Relaxed structures: P63/mmc Mo2GaC(0001) on Pnma Ni2Si(100)

10 cells of Mo2GaC(0001) on 3 of Ni2Si(100), with [5-4-10] along [011]; the film is strained by +1.7% and −5.0% in the plane and +2.5% along its normal. The learned potential PET-MAD placed the film on the substrate, for up to three pairs of terminations. DFT then relaxed up to 6 Å on each side of the interface, with the rest of the substrate held and the rest of the film rigid, and the same atoms of each slab alone.

The interface (20 C, 20 Ga, 40 Mo, 60 Ni and 30 Si atoms), relaxed in r2SCAN+rVV10:
170
Lattice="3.698 6.9961 0 -7.396 6.9961 0 0 0 38.4" pbc="T T F"
Ni -0.922 1.722 7.055
Ni -4.62 8.718 7.055
Ni -0.922 8.718 7.055
Ni -2.772 4.984 7.34
Ni 0.926 4.984 7.34
Ni -2.772 11.98 7.34
Si -2.772 2.739 7.892
Si 0.926 2.739 7.892
Si -2.772 9.735 7.892
Si -4.62 6.193 7.986
Si -0.922 6.193 7.986
Si 2.776 6.193 7.986
Ni -6.47 7.433 8.105
Ni -2.772 7.432 8.105
Ni 0.926 7.432 8.105
Ni -0.922 3.917 8.596
Ni -4.62 10.914 8.596
Ni -0.922 10.914 8.596
Ni -0.923 1.501 9.372
Ni -4.621 8.497 9.372
Ni -0.923 8.497 9.372
Ni -2.771 5.511 9.697
Ni 0.927 5.511 9.697
Ni -2.771 12.507 9.697
Ni -2.772 3.04 10.258
Ni 0.925 3.04 10.258
Ni -2.773 10.037 10.258
Si -6.47 7.736 10.483
Si -2.772 7.736 10.483
Si 0.926 7.736 10.483
Si -0.923 4.264 10.864
Si -4.621 11.26 10.864
Si -0.923 11.26 10.864
Ni -4.621 6.542 11.117
Ni -0.923 6.542 11.117
Ni 2.775 6.542 11.117
Ni -0.926 2.028 11.74
Ni -4.624 9.024 11.74
Ni -0.926 9.024 11.74
Ni -2.773 4.943 12.126
Ni 0.925 4.943 12.126
Ni -2.774 11.939 12.126
Ni -6.471 7.415 12.756
Ni -2.774 7.415 12.756
Ni 0.924 7.415 12.756
Si -2.773 2.7 12.942
Si 0.924 2.699 12.942
Si -2.773 9.696 12.942
Si -4.614 6.188 13.353
Si -0.917 6.189 13.36
Si 2.775 6.188 13.355
Ni -0.922 3.897 13.554
Ni -4.63 10.908 13.573
Ni -0.928 10.903 13.553
Ni -0.928 1.406 14.198
Ni -4.674 8.421 14.165
Ni -0.864 8.428 14.159
Ni -2.757 5.495 14.566
Ni 0.92 5.525 14.575
Ni -2.749 12.542 14.551
Ni -2.745 3.049 15.218
Ni 0.886 3.039 15.245
Ni -2.8 10.069 15.214
Si -2.766 7.784 15.258
Si -6.473 7.771 15.536
Si 0.929 7.779 15.556
Si -0.913 4.278 15.822
Si -0.933 11.274 15.812
Ni -4.6 6.545 15.932
Ni 2.796 6.523 15.92
Ni -0.922 6.574 15.939
Si -4.656 11.239 15.853
Ni -4.654 8.987 16.646
Ni -0.943 9.098 16.588
Ni -0.977 1.908 16.738
Ni -2.759 4.985 17.041
Ni -2.772 12.1 16.981
Ni 0.948 5.183 17.052
Ni -2.746 7.432 17.453
Ni -6.579 7.414 17.873
Ni 0.648 7.695 17.909
Si 1.02 2.618 18.029
Si -2.756 2.902 18.034
Si -2.757 9.556 17.972
Ni -0.771 3.905 18.131
Si -1.063 6.204 18.243
Si -4.565 6.401 18.215
Si 2.471 6.453 18.157
Ni -4.547 11.012 18.205
Ni -1.039 11.006 18.231
Mo -1.039 1.723 19.891
Mo 1.164 3.877 20.216
Mo -2.503 7.323 20.193
Mo -5.438 8.049 20.202
Mo -0.273 9.444 20.238
Mo -1.789 4.573 20.252
Mo 0.475 6.611 20.253
Mo -3.158 10.2 20.31
Mo -3.942 12.903 20.275
Mo -4.695 5.264 20.404
C 0.238 0.654 21.315
C -0.518 3.326 21.327
C 1.03 8.277 21.33
C -4.939 9.696 21.4
C -3.431 4.056 21.473
C 1.762 5.494 21.457
C -1.257 6.194 21.468
C -4.163 6.924 21.482
C -1.989 8.938 21.457
C -2.679 11.797 21.546
Mo 0.751 2.239 22.618
Mo -2.176 2.871 22.596
Mo 0.002 4.983 22.644
Mo 2.282 7.152 22.601
Mo -0.687 7.809 22.644
Mo -2.95 5.723 22.692
Mo -5.907 6.492 22.672
Mo -3.683 8.561 22.658
Mo -1.441 10.583 22.697
Mo -4.418 11.322 22.68
Ga -0.927 1.766 24.771
Ga 1.291 3.864 24.771
Ga -1.667 4.564 24.771
Ga -4.625 5.263 24.771
Ga 0.552 6.663 24.771
Ga -2.407 7.362 24.771
Ga -5.365 8.062 24.771
Ga -0.188 9.461 24.771
Ga -3.146 10.161 24.771
Ga -3.886 12.959 24.771
Mo 0.779 2.233 26.895
Mo -2.179 2.933 26.895
Mo 0.039 5.032 26.895
Mo -2.919 5.731 26.895
Mo -5.877 6.431 26.895
Mo 2.258 7.131 26.895
Mo -0.7 7.83 26.895
Mo -3.659 8.53 26.895
Mo -1.44 10.629 26.895
Mo -4.398 11.328 26.895
C 0.238 0.59 28.119
C -0.502 3.389 28.119
C -3.46 4.088 28.119
C 1.717 5.488 28.119
C -1.242 6.187 28.119
C -4.2 6.887 28.119
C 0.977 8.286 28.119
C -1.981 8.986 28.119
C -4.94 9.685 28.119
C -2.721 11.784 28.119
Mo -1.038 1.747 29.322
Mo 1.181 3.846 29.322
Mo -1.778 4.546 29.322
Mo -4.736 5.245 29.322
Mo 0.441 6.645 29.322
Mo -2.517 7.344 29.322
Mo -5.476 8.044 29.322
Mo -0.299 9.443 29.322
Mo -3.257 10.143 29.322
Mo -3.997 12.941 29.322
Ga 0.695 2.212 31.436
Ga -2.264 2.912 31.436
Ga -0.045 5.01 31.436
Ga -3.003 5.71 31.436
Ga -5.962 6.41 31.436
Ga 2.174 7.109 31.436
Ga -0.784 7.809 31.436
Ga -3.743 8.509 31.436
Ga -1.524 10.607 31.436
Ga -4.482 11.307 31.436

The strained slab of P63/mmc Mo2GaC(0001) alone (20 C, 20 Ga and 40 Mo atoms), relaxed in r2SCAN+rVV10:
80
Lattice="3.698 6.9961 0 -7.396 6.9961 0 0 0 25.6" pbc="T T F"
Mo -0.94 1.721 7.249
Mo 1.288 3.822 7.247
Mo -1.681 4.519 7.25
Mo -4.629 5.22 7.247
Mo 0.547 6.62 7.247
Mo -2.42 7.316 7.25
Mo -5.369 8.019 7.247
Mo -0.193 9.418 7.247
Mo -3.159 10.116 7.25
Mo -3.897 12.914 7.25
C -0.418 3.354 8.385
C -3.381 4.052 8.394
C 1.797 5.451 8.393
C -1.157 6.152 8.386
C -4.121 6.851 8.394
C -7.074 7.552 8.386
C 1.057 8.25 8.392
C -1.897 8.951 8.386
C -4.86 9.649 8.394
C -2.636 11.749 8.386
Mo 0.811 2.184 9.624
Mo -2.143 2.884 9.627
Mo 0.072 4.982 9.624
Mo -2.883 5.683 9.628
Mo -5.845 6.382 9.625
Mo 2.294 7.082 9.627
Mo -0.668 7.781 9.625
Mo -3.622 8.482 9.628
Mo -1.408 10.579 9.625
Mo -4.362 11.28 9.627
Ga -0.87 1.729 11.734
Ga 1.349 3.828 11.734
Ga -1.609 4.528 11.734
Ga -4.568 5.227 11.734
Ga 0.61 6.627 11.734
Ga -2.349 7.326 11.734
Ga -5.307 8.026 11.734
Ga -0.13 9.425 11.734
Ga -3.088 10.125 11.734
Ga -3.828 12.923 11.734
Mo 0.837 2.197 13.858
Mo -2.121 2.897 13.858
Mo 0.097 4.996 13.858
Mo -2.861 5.695 13.858
Mo -5.819 6.395 13.858
Mo 2.316 7.095 13.858
Mo -0.642 7.794 13.858
Mo -3.601 8.494 13.858
Mo -1.382 10.593 13.858
Mo -4.34 11.292 13.858
C -0.444 3.353 15.082
C -3.402 4.052 15.082
C 1.775 5.452 15.082
C -1.184 6.151 15.082
C -4.142 6.851 15.082
C -7.1 7.55 15.082
C 1.035 8.25 15.082
C -1.923 8.95 15.082
C -4.882 9.649 15.082
C -2.663 11.748 15.082
Mo -0.98 1.711 16.285
Mo 1.239 3.81 16.285
Mo -1.72 4.51 16.285
Mo -4.678 5.209 16.285
Mo 0.499 6.608 16.285
Mo -2.459 7.308 16.285
Mo -5.418 8.008 16.285
Mo -0.241 9.407 16.285
Mo -3.199 10.107 16.285
Mo -3.939 12.905 16.285
Ga 0.753 2.176 18.399
Ga -2.206 2.876 18.399
Ga 0.013 4.974 18.399
Ga -2.945 5.674 18.399
Ga -5.904 6.374 18.399
Ga 2.232 7.073 18.399
Ga -0.726 7.773 18.399
Ga -3.685 8.473 18.399
Ga -1.466 10.571 18.399
Ga -4.424 11.271 18.399

The interface (20 C, 20 Ga, 40 Mo, 60 Ni and 30 Si atoms), relaxed in r2SCAN+rVV10:
170
Lattice="3.698 6.9961 0 -7.396 6.9961 0 0 0 38.4" pbc="T T F"
Ni -2.773 4.843 7.053
Ni 0.925 4.842 7.053
Ni -2.773 11.839 7.053
Si -2.771 2.627 7.706
Si 0.927 2.627 7.706
Ni -6.47 7.342 7.673
Ni -2.772 7.342 7.673
Ni 0.927 7.342 7.673
Si -2.771 9.623 7.706
Si -4.62 6.073 7.758
Si -0.922 6.073 7.758
Si 2.776 6.073 7.758
Ni -0.923 3.864 8.364
Ni -4.621 10.86 8.364
Ni -0.923 10.86 8.364
Ni -0.923 1.465 8.831
Ni -4.621 8.461 8.831
Ni -0.923 8.461 8.831
Ni -2.771 5.466 9.355
Ni 0.927 5.466 9.355
Ni -2.771 12.462 9.355
Ni -2.773 3.023 9.997
Ni 0.925 3.023 9.997
Si -6.469 7.728 10.034
Si -2.771 7.728 10.034
Si 0.927 7.728 10.034
Ni -2.773 10.019 9.997
Si -0.923 4.254 10.597
Si -4.621 11.25 10.597
Si -0.923 11.25 10.597
Ni -4.621 6.543 10.682
Ni -0.923 6.543 10.682
Ni 2.775 6.543 10.682
Ni -0.926 1.973 11.327
Ni -4.624 8.969 11.327
Ni -0.926 8.969 11.327
Ni -2.774 4.97 11.769
Ni 0.924 4.97 11.769
Ni -2.774 11.966 11.769
Ni -6.471 7.415 12.348
Ni -2.774 7.415 12.348
Ni 0.924 7.415 12.348
Si -2.773 2.7 12.535
Si 0.924 2.699 12.535
Si -2.773 9.696 12.535
Si -4.622 6.198 12.938
Si -0.924 6.198 12.938
Si 2.773 6.198 12.938
Ni -0.925 3.917 13.125
Ni -4.622 10.913 13.125
Ni -0.924 10.913 13.125
Ni -0.936 1.416 13.772
Ni -4.609 8.406 13.775
Ni -0.907 8.394 13.796
Ni -2.761 5.612 14.246
Ni -2.748 12.613 14.245
Ni 0.912 5.623 14.257
Ni 0.93 3.11 14.717
Ni -2.795 10.122 14.709
Ni -2.8 3.096 14.775
Si -6.435 7.862 15.086
Si -2.768 7.868 15.097
Si 0.901 7.857 15.162
Si -0.951 4.32 15.389
Si -4.63 11.338 15.42
Si -0.931 11.341 15.397
Ni 2.796 6.606 15.601
Ni -4.572 6.587 15.696
Ni -0.938 6.572 15.743
Ni -0.888 2.134 16.127
Ni -4.626 9.181 16.152
Ni -1.054 9.19 16.179
Ni 0.849 4.724 16.716
Ni -2.786 4.896 16.733
Ni -2.751 11.756 16.737
Ni -6.359 7.234 17.241
Ni 0.942 7.12 17.287
Ni -2.731 7.407 17.298
Si 0.901 9.462 17.561
Si 0.872 2.545 17.828
Si 2.896 6.023 17.775
Ni -1.054 3.714 18.048
Si -0.997 5.947 18.029
Si -4.45 6.109 18.037
Si -2.749 9.629 18.083
Ni -0.843 10.839 18.11
Ni -4.696 10.88 18.099
Ni -0.884 1.171 18.352
Ni -0.803 8.268 18.406
Ni -4.65 8.411 18.398
Mo -2.736 4.646 20.06
Mo 0.238 3.975 20.185
Mo 2.441 6.04 20.226
Mo -6.482 8.15 20.221
Mo 1.551 8.864 20.222
Mo -1.977 12.339 20.16
Mo -3.41 7.439 20.265
Mo -0.518 6.74 20.386
Mo -1.294 9.575 20.387
Mo -4.182 10.214 20.388
C 1.443 2.776 21.434
C -1.503 3.501 21.35
C -4.418 4.241 21.41
C -2.217 6.202 21.448
C -5.175 6.957 21.377
C 2.919 7.692 21.393
C 0.752 5.559 21.477
C -3.719 11.901 21.455
C -0.024 8.412 21.55
C -2.964 9.054 21.561
Mo -0.262 2.339 22.615
Mo -3.941 5.82 22.637
Mo -6.906 6.538 22.624
Mo -3.191 3.073 22.665
Mo 1.975 4.408 22.689
Mo -0.983 5.068 22.69
Mo 1.267 7.228 22.667
Mo -1.729 7.875 22.713
Mo -4.707 8.587 22.678
Mo -2.472 10.751 22.695
Ga -1.931 1.86 24.785
Ga 0.287 3.959 24.785
Ga -2.671 4.659 24.785
Ga -5.629 5.358 24.785
Ga 2.506 6.058 24.785
Ga -0.452 6.757 24.785
Ga -3.411 7.457 24.785
Ga -6.369 8.157 24.785
Ga -1.192 9.556 24.785
Ga -4.15 10.255 24.785
Mo -0.225 2.328 26.909
Mo -3.183 3.028 26.909
Mo 1.994 4.427 26.909
Mo -0.964 5.127 26.909
Mo -3.923 5.826 26.909
Mo -6.881 6.526 26.909
Mo 1.254 7.225 26.909
Mo -1.704 7.925 26.909
Mo -4.662 8.625 26.909
Mo -2.444 10.723 26.909
C 1.453 2.784 28.133
C -1.506 3.483 28.133
C 0.713 5.582 28.133
C -2.245 6.282 28.133
C -5.204 6.981 28.133
C 2.932 7.681 28.133
C -0.027 8.381 28.133
C -2.985 9.08 28.133
C -0.766 11.179 28.133
C -3.725 11.879 28.133
Mo 0.177 3.941 29.336
Mo -2.782 4.64 29.336
Mo 2.396 6.04 29.336
Mo -0.563 6.739 29.336
Mo -3.521 7.439 29.336
Mo -6.48 8.138 29.336
Mo 1.656 8.838 29.336
Mo -1.302 9.538 29.336
Mo -4.261 10.237 29.336
Mo -2.042 12.336 29.336
Ga -0.309 2.307 31.45
Ga 1.91 4.405 31.45
Ga -1.049 5.105 31.45
Ga -4.007 5.805 31.45
Ga 1.17 7.204 31.45
Ga -1.788 7.904 31.45
Ga -4.747 8.603 31.45
Ga 0.431 10.002 31.45
Ga -2.528 10.702 31.45
Ga -3.267 13.5 31.45

The interface (20 C, 20 Ga, 40 Mo, 60 Ni and 30 Si atoms), relaxed in r2SCAN+rVV10:
170
Lattice="3.698 6.9961 0 -7.396 6.9961 0 0 0 38.4" pbc="T T F"
Ni -6.472 7.453 7.118
Ni -2.774 7.453 7.118
Ni 0.924 7.453 7.118
Si -2.773 2.733 7.203
Si 0.924 2.733 7.203
Si -2.773 9.729 7.203
Si -4.623 6.284 7.583
Si -0.925 6.284 7.583
Si 2.773 6.284 7.583
Ni -0.925 3.982 7.713
Ni -4.623 10.978 7.713
Ni -0.925 10.978 7.713
Ni -0.925 1.614 8.275
Ni -4.623 8.61 8.275
Ni -0.925 8.61 8.275
Ni -2.773 5.438 8.675
Ni 0.925 5.438 8.675
Ni -2.773 12.434 8.675
Si -6.47 7.743 9.436
Si -2.772 7.743 9.436
Si 0.926 7.743 9.436
Ni -2.773 3.05 9.475
Ni 0.925 3.05 9.475
Ni -2.773 10.046 9.475
Si -0.923 4.261 9.982
Si -4.621 11.257 9.982
Si -0.923 11.257 9.982
Ni -4.622 6.555 10.061
Ni -0.924 6.555 10.061
Ni 2.774 6.555 10.061
Ni -0.925 1.965 10.769
Ni -4.623 8.961 10.769
Ni -0.925 8.961 10.769
Ni -2.774 4.97 11.173
Ni 0.924 4.97 11.173
Ni -2.774 11.966 11.173
Ni -6.472 7.411 11.745
Ni -2.774 7.411 11.745
Ni 0.924 7.411 11.745
Si -2.773 2.7 11.952
Si 0.924 2.699 11.952
Si -2.773 9.696 11.952
Si -4.622 6.198 12.355
Si -0.924 6.198 12.355
Si 2.773 6.198 12.355
Ni -0.925 3.917 12.542
Ni -4.622 10.913 12.542
Ni -0.924 10.913 12.542
Ni -0.901 1.422 13.225
Ni -4.619 8.386 13.203
Ni -0.942 8.407 13.232
Ni 0.928 5.581 13.619
Ni -2.757 12.605 13.632
Ni -2.788 5.596 13.664
Ni -2.782 3.058 14.164
Ni 0.919 3.062 14.159
Ni -2.772 10.07 14.158
Si -2.794 7.837 14.536
Si 0.921 7.824 14.465
Si -6.44 7.827 14.552
Si -0.962 4.268 14.781
Si -0.906 11.287 14.793
Si -4.619 11.239 14.869
Ni 2.787 6.574 15.024
Ni -0.94 6.575 15.07
Ni -4.604 6.533 15.208
Ni -4.634 9.02 15.609
Ni -0.938 2.125 15.718
Ni -0.918 9.17 15.733
Ni 0.837 4.814 15.974
Ni -2.711 11.84 15.999
Ni -2.762 4.739 16.115
Ni 0.938 7.336 16.631
Ni -6.492 7.394 16.741
Ni -2.748 7.54 16.722
Si -0.858 6.107 17.299
Si 2.724 6.102 17.258
Si 0.906 9.534 17.332
Ni -4.674 10.794 17.267
Si -4.747 6.207 17.565
Si 0.862 2.617 17.716
Si -2.706 9.701 17.764
Ni -1.083 3.816 17.86
Ni -0.795 10.927 17.906
Ni -4.61 8.417 18.028
Ni -0.948 1.22 18.065
Ni -0.83 8.297 18.085
Ni 0.928 5.172 18.274
Ni -2.726 5.719 18.313
Ni -2.987 12.14 18.292
Mo 2.502 5.938 20.049
Mo -6.411 8.034 20.009
Mo -4.136 10.139 20.04
Mo 0.213 3.749 20.143
Mo -0.539 6.529 20.057
Mo -3.443 7.317 20.131
Mo 1.682 8.736 20.136
Mo -2.698 4.407 20.207
Mo -1.205 9.451 20.196
Mo -1.834 12.167 20.259
C 0.791 5.424 21.257
C -2.158 6.108 21.313
C -5.131 6.874 21.314
C 2.987 7.544 21.27
C 0.009 8.184 21.305
C -2.932 8.955 21.302
C -5.854 9.602 21.262
C -3.644 11.759 21.303
C -1.438 3.298 21.407
C -0.653 11.014 21.47
Mo -0.163 2.132 22.547
Mo 2.044 4.272 22.488
Mo 1.286 7.037 22.503
Mo -1.693 7.756 22.525
Mo -4.625 8.491 22.542
Mo -3.146 13.394 22.53
Mo -0.9 4.958 22.555
Mo -3.858 5.707 22.569
Mo 0.538 9.809 22.614
Mo -2.438 10.57 22.57
Ga 0.346 3.807 24.661
Ga -2.612 4.506 24.661
Ga 2.565 5.906 24.661
Ga -0.393 6.605 24.661
Ga -3.352 7.305 24.661
Ga -6.31 8.005 24.661
Ga 1.826 8.704 24.661
Ga -1.133 9.404 24.661
Ga -4.091 10.103 24.661
Ga -1.872 12.202 24.661
Mo -0.166 2.176 26.785
Mo 2.053 4.275 26.785
Mo -0.905 4.974 26.785
Mo -3.864 5.674 26.785
Mo 1.313 7.073 26.785
Mo -1.645 7.773 26.785
Mo -4.603 8.472 26.785
Mo 0.574 9.872 26.785
Mo -2.385 10.571 26.785
Mo -3.124 13.37 26.785
C -1.447 3.331 28.009
C 0.772 5.43 28.009
C -2.186 6.13 28.009
C -5.145 6.83 28.009
C 2.991 7.529 28.009
C 0.032 8.229 28.009
C -2.926 8.928 28.009
C -5.884 9.628 28.009
C -0.707 11.027 28.009
C -3.666 11.727 28.009
Mo 0.236 3.789 29.212
Mo -2.723 4.488 29.212
Mo 2.454 5.887 29.212
Mo -0.504 6.587 29.212
Mo -3.462 7.287 29.212
Mo -6.421 7.986 29.212
Mo 1.715 8.686 29.212
Mo -1.243 9.386 29.212
Mo -4.202 10.085 29.212
Mo -1.983 12.184 29.212
Ga -0.25 2.155 31.326
Ga 1.969 4.253 31.326
Ga -0.99 4.953 31.326
Ga -3.948 5.653 31.326
Ga 1.229 7.052 31.326
Ga -1.729 7.752 31.326
Ga -4.687 8.451 31.326
Ga 0.49 9.85 31.326
Ga -2.469 10.55 31.326
Ga -3.208 13.348 31.326
